Relaxed structures from a DFT study of the Si-terminated fluorite CoSi2(111) / 4 atomic planes of bcc Ta(110) / Si-terminated fluorite CoSi2(111) junction

They can include metastable forms and reference structures, such as a clean host or a free molecule. Learned potentials proposed many of the starting structures, and made any amorphous part.

The stack (Co40Si80Ta32), relaxed in r2SCAN under constraints:
152
Lattice="6.5433 0 0 -3.2717 9.3802 0 0 0 47" pbc="T T F"
Si 2.149 0 6.5
Si 5.421 1.876 6.5
Si 2.149 3.752 6.5
Si -1.122 5.628 6.5
Si 2.149 7.504 6.5
Co 6.517 0 7.264
Co 3.245 1.876 7.264
Co -0.027 3.752 7.264
Co 3.245 5.628 7.264
Co -0.027 7.504 7.264
Si 4.341 0 8.027
Si 1.069 1.876 8.027
Si 4.341 3.752 8.027
Si 1.069 5.628 8.027
Si -2.203 7.504 8.027
Si 6.519 0 9.565
Si 3.247 1.876 9.565
Si -0.025 3.752 9.565
Si 3.247 5.628 9.565
Si -0.025 7.504 9.565
Co 4.343 0 10.329
Co 1.071 1.876 10.329
Co 4.343 3.752 10.329
Co 1.071 5.628 10.329
Co -2.201 7.504 10.329
Si 2.167 0 11.093
Si 5.438 1.876 11.093
Si 2.167 3.752 11.093
Si -1.105 5.628 11.093
Si 2.167 7.504 11.093
Si 1.08 1.858 12.628
Si 4.345 3.756 12.606
Si 1.08 5.653 12.628
Si -2.207 7.535 12.63
Si 1.064 9.356 12.63
Co 2.18 0.001 13.442
Co 5.409 1.853 13.388
Co 2.203 3.756 13.398
Co -1.135 5.658 13.388
Co 2.18 7.511 13.442
Si -0.005 3.756 13.938
Si -0.003 0.012 14.189
Si 3.251 1.875 14.204
Si 3.251 5.638 14.204
Si -0.004 7.501 14.19
Si 5.353 1.828 15.648
Si -1.19 5.685 15.647
Si 2.193 0.014 15.71
Si 2.212 3.757 15.656
Si 2.192 7.499 15.71
Co -0.109 3.757 16.116
Co 0.032 0.074 16.563
Co 0.032 7.44 16.569
Co 3.223 1.861 16.697
Co 3.224 5.654 16.697
Si 0.963 2.115 17
Si 0.963 5.399 17
Si -2.136 7.606 17.127
Si 1.137 9.289 17.129
Si 4.519 3.757 17.167
Ta 4.661 1.493 19.133
Ta -0.124 3.755 19.075
Ta 2.936 3.761 19.123
Ta -1.879 6.024 19.13
Ta -0.282 8.424 19.158
Ta 2.992 8.474 19.158
Ta 1.402 1.337 19.285
Ta 1.401 6.184 19.283
Ta -0.271 1.409 21.531
Ta 3.035 1.414 21.535
Ta 1.388 3.757 21.516
Ta 4.657 3.755 21.485
Ta -0.269 6.108 21.521
Ta 3.032 6.093 21.543
Ta -1.902 8.447 21.538
Ta 1.373 8.443 21.542
Ta 1.359 1.407 23.829
Ta 4.665 1.412 23.833
Ta -0.25 3.758 23.822
Ta 3.024 3.754 23.826
Ta -1.91 6.108 23.822
Ta 1.391 6.093 23.843
Ta -0.266 8.444 23.848
Ta 3.008 8.446 23.879
Ta 2.992 1.484 26.079
Ta -0.278 6.017 26.082
Ta -0.267 1.327 26.231
Ta 4.673 3.727 26.206
Ta 1.405 3.777 26.206
Ta 3.001 6.177 26.234
Ta -1.813 8.44 26.241
Ta 1.246 8.446 26.289
Si -0.016 2.912 28.235
Si 3.258 4.595 28.238
Si 3.147 8.444 28.198
Si 3.431 0.707 28.364
Si 0.158 6.802 28.365
Co 1.17 0.96 28.667
Co -2.102 6.548 28.668
Co 4.361 2.748 28.801
Co 1.09 4.761 28.796
Co 1.231 8.444 29.249
Si 5.584 0.993 29.717
Si 2.2 2.807 29.655
Si -1.07 4.702 29.654
Si 2.311 6.516 29.717
Si -1.091 8.445 29.708
Si 1.142 0.946 31.16
Si 4.396 2.81 31.176
Si 1.126 4.701 31.174
Si -2.13 6.564 31.16
Si 1.126 8.446 31.426
Co 2.213 2.821 31.923
Co -1.058 4.691 31.922
Co 5.528 0.969 31.977
Co 2.256 6.544 31.976
Co -1.082 8.445 31.967
Si 3.313 0.963 32.737
Si 0.057 2.846 32.735
Si 3.328 4.667 32.734
Si 0.041 6.548 32.737
Si 3.32 8.446 32.758
Si 5.497 0.946 34.272
Si 2.226 2.822 34.272
Si -1.046 4.698 34.272
Si 2.226 6.574 34.272
Si -1.046 8.45 34.272
Co 3.321 0.946 35.036
Co 0.05 2.822 35.036
Co 3.321 4.698 35.036
Co 0.05 6.574 35.036
Co 3.321 8.45 35.036
Si 1.145 0.946 35.799
Si 4.417 2.822 35.799
Si 1.145 4.698 35.799
Si -2.126 6.574 35.799
Si 1.145 8.45 35.799
Si 3.323 0.946 37.337
Si 0.052 2.822 37.337
Si 3.323 4.698 37.337
Si 0.052 6.574 37.337
Si 3.323 8.45 37.337
Co 1.147 0.946 38.101
Co 4.419 2.822 38.101
Co 1.147 4.698 38.101
Co -2.124 6.574 38.101
Co 1.147 8.45 38.101
Si 5.515 0.946 38.865
Si 2.243 2.822 38.865
Si -1.029 4.698 38.865
Si 2.243 6.574 38.865
Si -1.029 8.45 38.865

The stack (Co40Si80Ta32), relaxed in r2SCAN under constraints:
152
Lattice="6.5433 0 0 -3.2717 9.3802 0 0 0 47" pbc="T T F"
Si 2.149 0 6.5
Si 5.421 1.876 6.5
Si 2.149 3.752 6.5
Si -1.122 5.628 6.5
Si 2.149 7.504 6.5
Co 6.517 0 7.264
Co 3.245 1.876 7.264
Co -0.027 3.752 7.264
Co 3.245 5.628 7.264
Co -0.027 7.504 7.264
Si 4.341 0 8.027
Si 1.069 1.876 8.027
Si 4.341 3.752 8.027
Si 1.069 5.628 8.027
Si -2.203 7.504 8.027
Si 6.519 0 9.565
Si 3.247 1.876 9.565
Si -0.025 3.752 9.565
Si 3.247 5.628 9.565
Si -0.025 7.504 9.565
Co 4.343 0 10.329
Co 1.071 1.876 10.329
Co 4.343 3.752 10.329
Co 1.071 5.628 10.329
Co -2.201 7.504 10.329
Si 2.167 0 11.093
Si 5.438 1.876 11.093
Si 2.167 3.752 11.093
Si -1.105 5.628 11.093
Si 2.167 7.504 11.093
Si 4.345 0.004 12.606
Si 1.079 1.902 12.627
Si 4.335 3.783 12.63
Si 1.062 5.605 12.629
Si -2.193 7.487 12.627
Co 2.203 0.004 13.397
Co 5.408 1.905 13.389
Co 2.179 3.76 13.442
Co -1.093 5.629 13.442
Co 2.136 7.482 13.389
Si 6.54 0.004 13.938
Si 3.25 1.886 14.203
Si -0.006 3.749 14.189
Si 3.268 5.64 14.19
Si -0.022 7.503 14.203
Si 5.349 1.934 15.648
Si 2.078 7.456 15.648
Si 2.208 0.005 15.654
Si 2.189 3.748 15.709
Si -1.082 5.643 15.709
Co 6.429 0.005 16.115
Co 0.028 3.689 16.566
Co 3.3 5.703 16.566
Co 3.22 1.902 16.697
Co -0.052 7.489 16.697
Si 0.96 1.647 16.998
Si -2.311 7.745 16.999
Si 4.405 3.854 17.126
Si 1.133 5.537 17.127
Si 4.513 0.006 17.168
Ta 2.931 0.007 19.127
Ta 6.414 0.007 19.075
Ta 4.659 2.268 19.127
Ta 1.387 7.126 19.128
Ta -0.287 4.674 19.155
Ta 2.987 4.72 19.155
Ta 1.394 2.427 19.285
Ta -1.878 6.968 19.287
Ta 1.387 0.008 21.523
Ta 4.654 0.006 21.496
Ta -0.271 2.348 21.522
Ta 3.035 2.341 21.542
Ta 1.369 4.696 21.528
Ta 4.641 4.698 21.529
Ta 3 7.047 21.522
Ta -0.235 7.053 21.543
Ta 6.295 0.006 23.834
Ta 1.4 2.336 23.829
Ta 4.641 2.349 23.833
Ta -0.266 4.694 23.833
Ta 3.008 4.697 23.834
Ta 1.37 7.044 23.833
Ta -1.872 7.056 23.829
Ta 3.023 0.006 23.87
Ta -0.234 2.425 26.076
Ta 3.036 6.966 26.075
Ta 1.299 0.005 26.238
Ta 3.023 2.266 26.231
Ta 1.353 4.723 26.209
Ta 4.625 4.667 26.208
Ta -0.248 7.124 26.231
Ta 4.782 0.005 26.286
Si 2.882 0.004 28.196
Si 2.774 3.852 28.235
Si -0.498 5.538 28.234
Si 5.872 1.647 28.363
Si 2.6 7.743 28.363
Co 1.588 1.9 28.665
Co -1.684 7.488 28.666
Co 4.94 3.689 28.798
Co 1.669 5.701 28.797
Co 4.799 0.004 29.245
Si 0.577 0.004 29.708
Si 3.718 1.933 29.714
Si 0.558 3.747 29.653
Si 3.83 5.641 29.653
Si 0.447 7.455 29.715
Si 1.618 1.884 31.158
Si 4.906 3.748 31.174
Si 1.636 5.638 31.173
Si -1.654 7.502 31.159
Si 4.907 0.003 31.423
Co 0.547 3.758 31.921
Co 3.818 5.629 31.921
Co 0.571 0.003 31.965
Co 3.776 1.905 31.974
Co 0.504 7.48 31.974
Si -0.553 1.9 32.735
Si 2.703 3.782 32.732
Si -0.569 5.603 32.733
Si 2.718 7.486 32.735
Si 2.712 0.002 32.756
Si 3.806 1.875 34.27
Si 0.535 3.751 34.27
Si 3.806 5.627 34.27
Si 0.535 7.503 34.27
Si -2.737 9.379 34.27
Co -0.561 1.875 35.033
Co 2.71 3.751 35.033
Co -0.561 5.627 35.033
Co 2.71 7.503 35.033
Co -0.561 9.379 35.033
Si 1.615 1.875 35.797
Si 4.886 3.751 35.797
Si 1.615 5.627 35.797
Si -1.657 7.503 35.797
Si 1.615 9.379 35.797
Si -0.563 1.875 37.335
Si 2.708 3.751 37.335
Si -0.563 5.627 37.335
Si 2.708 7.503 37.335
Si -0.563 9.379 37.335
Co 1.613 1.875 38.099
Co 4.884 3.751 38.099
Co 1.613 5.627 38.099
Co -1.659 7.503 38.099
Co 1.613 9.379 38.099
Si 3.789 1.875 38.862
Si 0.517 3.751 38.862
Si 3.789 5.627 38.862
Si 0.517 7.503 38.862
Si -2.755 9.379 38.862

The stack (Co40Si80Ta32), relaxed in r2SCAN under constraints:
152
Lattice="6.5433 0 0 -3.2717 9.3802 0 0 0 47" pbc="T T F"
Si 2.149 0 6.5
Si 5.421 1.876 6.5
Si 2.149 3.752 6.5
Si -1.122 5.628 6.5
Si 2.149 7.504 6.5
Co 6.517 0 7.264
Co 3.245 1.876 7.264
Co -0.027 3.752 7.264
Co 3.245 5.628 7.264
Co -0.027 7.504 7.264
Si 4.341 0 8.027
Si 1.069 1.876 8.027
Si 4.341 3.752 8.027
Si 1.069 5.628 8.027
Si -2.203 7.504 8.027
Si 6.519 0 9.565
Si 3.247 1.876 9.565
Si -0.025 3.752 9.565
Si 3.247 5.628 9.565
Si -0.025 7.504 9.565
Co 4.343 0 10.329
Co 1.071 1.876 10.329
Co 4.343 3.752 10.329
Co 1.071 5.628 10.329
Co -2.201 7.504 10.329
Si 2.167 0 11.093
Si 5.438 1.876 11.093
Si 2.167 3.752 11.093
Si -1.105 5.628 11.093
Si 2.167 7.504 11.093
Si 4.351 0.026 12.628
Si 1.063 1.907 12.63
Si 4.333 3.729 12.629
Si 1.079 5.611 12.627
Si -2.199 7.508 12.606
Co 2.136 0.03 13.39
Co 5.45 1.884 13.443
Co 2.178 3.754 13.442
Co -1.136 5.606 13.388
Co 2.203 7.509 13.397
Si -0.004 7.508 13.937
Si 6.522 0.011 14.204
Si 3.266 1.873 14.19
Si -0.005 3.765 14.19
Si 3.25 5.628 14.204
Si 2.078 0.06 15.649
Si -1.194 5.582 15.648
Si 5.46 1.873 15.711
Si 2.189 3.769 15.71
Si 2.209 7.51 15.655
Co -0.113 7.511 16.114
Co 3.298 1.815 16.568
Co 0.027 3.828 16.567
Co 6.492 0.027 16.699
Co 3.22 5.615 16.698
Si 0.96 5.869 16.998
Si 0.959 9.154 16.998
Si 1.132 1.981 17.128
Si 4.403 3.663 17.128
Si -2.027 7.512 17.169
Ta 1.391 0.398 19.127
Ta 4.663 5.25 19.128
Ta -0.123 7.512 19.077
Ta 2.939 7.513 19.132
Ta 2.989 2.802 19.161
Ta -0.285 2.851 19.157
Ta 4.671 0.555 19.281
Ta 1.398 5.094 19.284
Ta 3.004 0.483 21.522
Ta 6.306 0.473 21.535
Ta 1.37 2.831 21.539
Ta 4.644 2.831 21.531
Ta -0.269 5.171 21.534
Ta 3.031 5.178 21.542
Ta -1.887 7.511 21.485
Ta 1.382 7.515 21.526
Ta 1.386 0.478 23.825
Ta 4.655 0.478 23.832
Ta -0.248 2.826 23.841
Ta 2.994 2.836 23.829
Ta 4.646 5.174 23.837
Ta -0.247 7.518 23.829
Ta 2.996 7.511 23.822
Ta 1.372 5.179 23.878
Ta 4.629 2.754 26.082
Ta -1.913 7.595 26.079
Ta 3.041 0.458 26.206
Ta 6.31 0.507 26.202
Ta 1.366 2.912 26.236
Ta 3.089 5.177 26.231
Ta 1.364 7.439 26.235
Ta -0.393 5.177 26.287
Si 1.624 1.328 28.236
Si 1.511 5.177 28.194
Si 1.625 9.026 28.235
Si 5.069 3.535 28.365
Si -1.475 6.82 28.366
Co 2.808 3.281 28.664
Co 2.808 7.074 28.665
Co 6.002 1.494 28.796
Co -0.542 8.861 28.796
Co -0.403 5.178 29.249
Si 3.839 1.436 29.652
Si 0.678 3.249 29.714
Si 3.819 5.178 29.708
Si 0.678 7.107 29.715
Si -2.704 8.92 29.653
Si 6.034 1.435 31.173
Si 2.778 3.298 31.159
Si 2.778 7.061 31.16
Si -0.51 8.924 31.173
Si -0.512 5.18 31.426
Co 3.85 1.424 31.921
Co -2.693 8.935 31.921
Co 0.62 3.279 31.974
Co 3.825 5.179 31.966
Co 0.621 7.083 31.975
Si 1.694 1.402 32.733
Si 4.949 3.282 32.736
Si -1.594 7.078 32.736
Si 1.695 8.959 32.734
Si 1.684 5.18 32.758
Si 3.862 1.432 34.271
Si 0.59 3.308 34.271
Si 3.862 5.184 34.271
Si 0.59 7.06 34.271
Si -2.682 8.936 34.271
Co 1.686 1.432 35.034
Co 4.957 3.308 35.034
Co 1.686 5.184 35.034
Co -1.586 7.06 35.034
Co 1.686 8.936 35.034
Si -0.49 1.432 35.798
Si 2.781 3.308 35.798
Si -0.49 5.184 35.798
Si 2.781 7.06 35.798
Si -0.49 8.936 35.798
Si 1.688 1.432 37.336
Si 4.959 3.308 37.336
Si 1.688 5.184 37.336
Si -1.584 7.06 37.336
Si 1.688 8.936 37.336
Co -0.488 1.432 38.1
Co 2.783 3.308 38.1
Co -0.488 5.184 38.1
Co 2.783 7.06 38.1
Co -0.488 8.936 38.1
Si 3.879 1.432 38.863
Si 0.608 3.308 38.863
Si 3.879 5.184 38.863
Si 0.607 7.06 38.863
Si -2.664 8.936 38.863

The stack (Co40Si80Ta32), relaxed in r2SCAN under constraints:
152
Lattice="6.5433 0 0 -3.2717 9.3802 0 0 0 47" pbc="T T F"
Si 0.755 0.942 6.5
Si 4.027 2.818 6.5
Si 0.755 4.694 6.5
Si 4.027 6.57 6.5
Si 0.755 8.446 6.5
Co 5.123 0.942 7.264
Co 1.851 2.818 7.264
Co -1.421 4.694 7.264
Co 1.851 6.57 7.264
Co -1.421 8.446 7.264
Si 2.947 0.942 8.027
Si -0.325 2.818 8.027
Si 2.947 4.694 8.027
Si -0.325 6.57 8.027
Si 2.947 8.446 8.027
Si 5.125 0.942 9.565
Si 1.853 2.818 9.565
Si -1.419 4.694 9.565
Si 1.853 6.57 9.565
Si -1.419 8.446 9.565
Co 2.949 0.942 10.329
Co -0.323 2.818 10.329
Co 2.949 4.694 10.329
Co -0.323 6.57 10.329
Co 2.949 8.446 10.329
Si 0.773 0.942 11.093
Si 4.044 2.818 11.093
Si 0.773 4.694 11.093
Si 4.044 6.57 11.093
Si 0.773 8.446 11.093
Si 2.957 0.968 12.628
Si -0.331 2.849 12.63
Si 2.94 4.671 12.629
Si -0.315 6.553 12.627
Si 2.95 8.45 12.606
Co 0.741 0.972 13.388
Co 4.057 2.826 13.442
Co 0.784 4.696 13.442
Co 4.014 6.547 13.389
Co 0.809 8.451 13.398
Si -1.399 8.451 13.938
Si 5.128 0.952 14.204
Si 1.872 2.815 14.187
Si -1.398 4.706 14.192
Si 1.856 6.569 14.203
Si 0.685 1 15.647
Si 3.958 6.521 15.648
Si 4.069 2.814 15.71
Si 0.796 4.709 15.709
Si 0.816 8.452 15.655
Co -1.506 8.451 16.115
Co 1.908 2.755 16.561
Co -1.363 4.769 16.571
Co 5.099 0.967 16.697
Co 1.828 6.555 16.696
Si 2.838 0.714 16.999
Si -0.432 6.812 17.002
Si -0.258 2.919 17.13
Si 3.01 4.603 17.128
Si 3.122 8.452 17.167
Ta -0.01 1.334 19.133
Ta 3.266 6.183 19.132
Ta 1.539 8.447 19.123
Ta -1.523 8.453 19.075
Ta 1.594 3.733 19.158
Ta 4.863 3.785 19.158
Ta 3.278 1.491 19.284
Ta 0.002 6.025 19.284
Ta 1.604 1.42 21.531
Ta 4.908 1.414 21.535
Ta -0.024 3.765 21.542
Ta 3.242 3.76 21.538
Ta -1.667 6.101 21.52
Ta 1.633 6.116 21.543
Ta -0.011 8.453 21.515
Ta 3.259 8.453 21.485
Ta -0.009 1.417 23.832
Ta 3.23 1.423 23.829
Ta 4.877 3.765 23.849
Ta -0.01 6.116 23.843
Ta 3.233 6.102 23.82
Ta -1.653 8.452 23.821
Ta 1.624 8.457 23.826
Ta 1.607 3.765 23.878
Ta 4.86 1.346 26.079
Ta -1.679 6.193 26.08
Ta 1.604 1.503 26.23
Ta 3.328 3.77 26.241
Ta 1.601 6.034 26.231
Ta 0.003 8.433 26.206
Ta 3.272 8.484 26.205
Ta -0.154 3.764 26.288
Si 1.744 3.765 28.197
Si 1.856 7.615 28.236
Si -1.42 9.298 28.234
Si 5.3 2.123 28.364
Si -1.246 5.405 28.362
Co 3.039 1.87 28.666
Co 3.038 5.662 28.668
Co 6.23 0.082 28.802
Co -0.314 7.448 28.792
Co -0.172 3.766 29.249
Si 4.068 0.023 29.654
Si 0.909 1.837 29.716
Si 4.05 3.765 29.709
Si 0.908 5.696 29.715
Si -2.474 7.508 29.654
Si 6.265 0.022 31.176
Si 3.009 1.885 31.16
Si 3.009 5.648 31.16
Si -0.28 7.511 31.172
Si -0.279 3.766 31.426
Co 4.08 0.011 31.922
Co -2.462 7.522 31.922
Co 0.852 1.865 31.975
Co 4.057 3.766 31.966
Co 0.851 5.67 31.974
Si 5.18 1.868 32.736
Si -1.363 5.664 32.736
Si 1.926 7.546 32.734
Si -1.347 9.368 32.734
Si 1.915 3.768 32.758
Si 4.093 0.019 34.271
Si 0.821 1.895 34.271
Si 4.093 3.771 34.271
Si 0.821 5.647 34.271
Si -2.451 7.523 34.271
Co 1.917 0.019 35.034
Co 5.188 1.895 35.034
Co 1.917 3.771 35.034
Co -1.355 5.647 35.034
Co 1.917 7.523 35.034
Si 6.284 0.019 35.798
Si 3.013 1.895 35.798
Si -0.259 3.771 35.798
Si 3.013 5.647 35.798
Si -0.259 7.523 35.798
Si 1.919 0.019 37.336
Si 5.19 1.895 37.336
Si 1.919 3.771 37.336
Si -1.353 5.647 37.336
Si 1.919 7.523 37.336
Co 6.286 0.019 38.1
Co 3.015 1.895 38.1
Co -0.257 3.771 38.1
Co 3.015 5.647 38.1
Co -0.257 7.523 38.1
Si 4.11 0.019 38.863
Si 0.839 1.895 38.863
Si 4.11 3.771 38.863
Si 0.839 5.647 38.863
Si -2.433 7.523 38.863

The stack (Co41Si82Ta32), relaxed in r2SCAN under constraints:
155
Lattice="6.5433 0 0 -3.2717 9.3802 0 0 0 47" pbc="T T F"
Si 2.149 0 6.5
Si 5.421 1.876 6.5
Si 2.149 3.752 6.5
Si -1.122 5.628 6.5
Si 2.149 7.504 6.5
Co 6.517 0 7.264
Co 3.245 1.876 7.264
Co -0.027 3.752 7.264
Co 3.245 5.628 7.264
Co -0.027 7.504 7.264
Si 4.341 0 8.027
Si 1.069 1.876 8.027
Si 4.341 3.752 8.027
Si 1.069 5.628 8.027
Si -2.203 7.504 8.027
Si 6.519 0 9.565
Si 3.247 1.876 9.565
Si -0.025 3.752 9.565
Si 3.247 5.628 9.565
Si -0.025 7.504 9.565
Co 4.343 0 10.329
Co 1.071 1.876 10.329
Co 4.343 3.752 10.329
Co 1.071 5.628 10.329
Co -2.201 7.504 10.329
Si 2.167 0 11.093
Si 5.438 1.876 11.093
Si 2.167 3.752 11.093
Si -1.105 5.628 11.093
Si 2.167 7.504 11.093
Si 1.082 1.858 12.627
Si 4.346 3.757 12.606
Si 1.083 5.655 12.628
Si -2.207 7.535 12.631
Si 1.063 9.356 12.629
Co 2.18 0.001 13.443
Co 5.41 1.852 13.386
Co 2.205 3.757 13.397
Co -1.132 5.658 13.39
Co 2.18 7.513 13.444
Si -0.003 3.755 13.933
Si -0.002 0.013 14.192
Si 3.253 1.875 14.203
Si 3.253 5.64 14.204
Si -0.003 7.502 14.192
Si 5.355 1.832 15.646
Si -1.189 5.691 15.649
Si 2.193 0.017 15.712
Si 2.217 3.76 15.655
Si 2.192 7.503 15.712
Co -0.104 3.762 16.11
Co 0.029 0.08 16.571
Co 0.029 7.443 16.574
Co 3.225 1.863 16.695
Co 3.228 5.658 16.693
Si 0.964 2.12 16.998
Si 0.967 5.404 16.997
Si -2.138 7.614 17.13
Si 1.137 9.288 17.131
Si 4.522 3.76 17.16
Ta 4.676 1.496 19.127
Ta -0.116 3.765 19.066
Ta 2.951 3.769 19.122
Ta -1.869 6.036 19.13
Ta -0.272 8.434 19.169
Ta 3.002 8.477 19.172
Ta 1.408 1.339 19.281
Ta 1.407 6.195 19.277
Ta 4.671 3.764 21.447
Ta -0.25 1.407 21.511
Ta 3.055 1.406 21.529
Ta 1.405 3.763 21.49
Ta -0.247 6.12 21.516
Ta 3.05 6.124 21.532
Ta 1.39 8.449 21.574
Ta -1.88 8.461 21.579
Ta 1.439 1.389 23.831
Ta 4.643 1.392 23.818
Ta -0.228 3.757 23.753
Ta 3.037 3.76 23.773
Ta -1.891 6.127 23.826
Ta 1.414 6.13 23.835
Ta 3.04 8.454 23.946
Ta -0.239 8.439 23.952
Ta -0.257 1.387 26.031
Ta 4.704 3.765 26.029
Ta 1.42 3.696 26.056
Ta -0.243 6.097 26.081
Ta 3.04 6.053 26.274
Ta 3.067 1.379 26.379
Ta -1.909 8.409 26.414
Ta 1.353 8.376 26.402
Si -0.328 3.387 27.989
Co 1.088 1.557 28.075
Si 3.157 3.509 28.058
Si 1.214 5.412 28.065
Si -1.609 5.714 28.153
Si 5.13 1.151 28.285
Si 2.428 7.392 28.601
Si -0.856 9.171 28.661
Co 0.043 7.156 29.079
Co 1.335 3.595 29.4
Co 3.206 5.391 29.447
Co -3.164 9.162 29.399
Co 3.314 1.71 29.469
Si -2.099 7.256 30.205
Si 1.161 9.11 30.223
Si 4.278 3.557 30.322
Si 1.222 1.548 30.371
Si 1.148 5.558 30.426
Si 0.152 3.545 31.702
Si 0.04 7.311 31.736
Si 3.339 9.148 31.748
Si 3.349 1.645 31.802
Si 3.331 5.447 31.79
Co 4.48 3.552 32.495
Co -2.086 7.291 32.48
Co 1.167 9.143 32.481
Co 1.147 1.648 32.567
Co 1.142 5.462 32.585
Si 5.52 1.65 33.31
Si 2.273 3.55 33.309
Si -1.017 5.425 33.328
Si 2.289 7.313 33.325
Si -1.009 9.159 33.32
Si 1.174 1.67 34.844
Si 4.445 3.546 34.844
Si 1.174 5.422 34.844
Si -2.098 7.298 34.844
Si 1.174 9.174 34.844
Co 5.541 1.67 35.608
Co 2.269 3.546 35.608
Co -1.002 5.422 35.608
Co 2.269 7.298 35.608
Co -1.002 9.174 35.608
Si 3.365 1.67 36.372
Si 0.093 3.546 36.372
Si 3.365 5.422 36.372
Si 0.093 7.298 36.372
Si -3.178 9.174 36.372
Si 5.543 1.67 37.909
Si 2.271 3.546 37.909
Si -1 5.422 37.909
Si 2.271 7.298 37.909
Si -1 9.174 37.909
Co 3.367 1.67 38.673
Co 0.095 3.546 38.673
Co 3.367 5.422 38.673
Co 0.095 7.298 38.673
Co -3.176 9.174 38.673
Si 1.191 1.67 39.437
Si 4.463 3.546 39.437
Si 1.191 5.422 39.437
Si -2.081 7.298 39.437
Si 1.191 9.174 39.437

The stack (Co41Si82Ta32), relaxed in r2SCAN under constraints:
155
Lattice="6.5433 0 0 -3.2717 9.3802 0 0 0 47" pbc="T T F"
Si 2.149 0 6.5
Si 5.421 1.876 6.5
Si 2.149 3.752 6.5
Si -1.122 5.628 6.5
Si 2.149 7.504 6.5
Co 6.517 0 7.264
Co 3.245 1.876 7.264
Co -0.027 3.752 7.264
Co 3.245 5.628 7.264
Co -0.027 7.504 7.264
Si 4.341 0 8.027
Si 1.069 1.876 8.027
Si 4.341 3.752 8.027
Si 1.069 5.628 8.027
Si -2.203 7.504 8.027
Si 6.519 0 9.565
Si 3.247 1.876 9.565
Si -0.025 3.752 9.565
Si 3.247 5.628 9.565
Si -0.025 7.504 9.565
Co 4.343 0 10.329
Co 1.071 1.876 10.329
Co 4.343 3.752 10.329
Co 1.071 5.628 10.329
Co -2.201 7.504 10.329
Si 2.167 0 11.093
Si 5.438 1.876 11.093
Si 2.167 3.752 11.093
Si -1.105 5.628 11.093
Si 2.167 7.504 11.093
Si 1.079 1.858 12.628
Si 4.343 3.756 12.606
Si 1.079 5.654 12.628
Si -2.209 7.536 12.631
Si 1.062 9.356 12.63
Co 2.179 0.002 13.444
Co 5.407 1.853 13.389
Co 2.202 3.756 13.399
Co -1.136 5.658 13.389
Co 2.178 7.512 13.443
Si -0.005 3.756 13.936
Si -0.004 0.012 14.19
Si 3.25 1.875 14.205
Si 3.25 5.638 14.205
Si -0.006 7.501 14.192
Si 5.351 1.83 15.649
Si -1.193 5.687 15.649
Si 2.191 0.017 15.712
Si 2.212 3.756 15.657
Si 2.189 7.501 15.712
Co -0.11 3.758 16.114
Co 0.028 0.077 16.565
Co 0.026 7.441 16.572
Co 3.223 1.862 16.703
Co 3.222 5.654 16.699
Si 0.961 2.116 17.001
Si 0.96 5.401 16.996
Si -2.142 7.611 17.128
Si 1.136 9.29 17.131
Si 4.518 3.758 17.169
Ta 4.665 1.5 19.134
Ta -0.119 3.759 19.082
Ta 2.941 3.767 19.133
Ta -1.871 6.025 19.121
Ta -0.28 8.436 19.16
Ta 2.992 8.485 19.163
Ta 1.4 1.346 19.291
Ta 1.408 6.188 19.272
Ta -0.268 1.428 21.54
Ta 1.396 3.765 21.523
Ta 4.662 3.762 21.498
Ta -0.26 6.113 21.501
Ta 3.044 6.101 21.528
Ta -1.899 8.467 21.531
Ta 1.381 8.453 21.527
Ta 3.042 1.424 21.552
Ta -0.287 3.757 23.822
Ta 3.057 3.757 23.847
Ta -1.893 6.11 23.814
Ta 1.404 6.087 23.816
Ta -0.261 8.461 23.81
Ta 3.03 8.457 23.825
Ta 1.365 1.44 23.884
Ta 4.667 1.421 23.87
Ta 1.356 3.851 26.058
Ta -0.291 6.062 26.095
Ta 1.316 8.378 26.112
Ta 2.965 1.516 26.246
Ta -1.76 8.416 26.177
Ta 4.658 3.776 26.342
Ta 3.082 6.144 26.336
Ta -0.232 1.311 26.372
Si 3.032 8.29 28.046
Co 1.081 2.677 28.13
Si 1.148 6.565 28.097
Si 4.388 0.498 28.151
Si 2.557 4.383 28.289
Si 1.769 0.552 28.384
Si -1.528 6.358 28.378
Si 5.431 2.728 28.651
Co -0.106 4.706 29.118
Co 3.303 2.465 29.238
Co -0.229 8.196 29.179
Co -0.209 0.785 29.429
Co 3.027 6.344 29.372
Si 4.278 4.495 30.146
Si -2.324 8.227 30.23
Si 1 2.62 30.291
Si 4.225 0.666 30.412
Si 0.919 6.409 30.375
Si -0.13 4.505 31.647
Si -0.138 0.731 31.749
Si 3.17 2.596 31.673
Si 3.123 6.355 31.709
Si -0.167 8.225 31.705
Co 4.249 4.471 32.42
Co 0.975 2.641 32.466
Co 0.936 6.366 32.533
Co -2.316 8.232 32.475
Co 4.212 0.71 32.553
Si 2.029 0.746 33.284
Si 5.33 2.612 33.276
Si 2.077 4.497 33.273
Si -1.243 6.346 33.281
Si 2.06 8.222 33.29
Si 4.229 0.735 34.809
Si 0.957 2.611 34.809
Si 4.229 4.487 34.809
Si 0.957 6.363 34.809
Si -2.314 8.239 34.809
Co 2.053 0.735 35.572
Co 5.325 2.611 35.572
Co 2.053 4.487 35.572
Co -1.219 6.363 35.572
Co 2.053 8.239 35.572
Si -0.123 0.735 36.336
Si 3.149 2.611 36.336
Si -0.123 4.487 36.336
Si 3.149 6.363 36.336
Si -0.123 8.239 36.336
Si 2.055 0.735 37.874
Si 5.327 2.611 37.874
Si 2.055 4.487 37.874
Si -1.217 6.363 37.874
Si 2.055 8.239 37.874
Co -0.121 0.735 38.637
Co 3.151 2.611 38.637
Co -0.121 4.487 38.637
Co 3.151 6.363 38.637
Co -0.121 8.239 38.637
Si 4.246 0.735 39.401
Si 0.975 2.611 39.401
Si 4.246 4.487 39.401
Si 0.975 6.363 39.401
Si -2.297 8.239 39.401
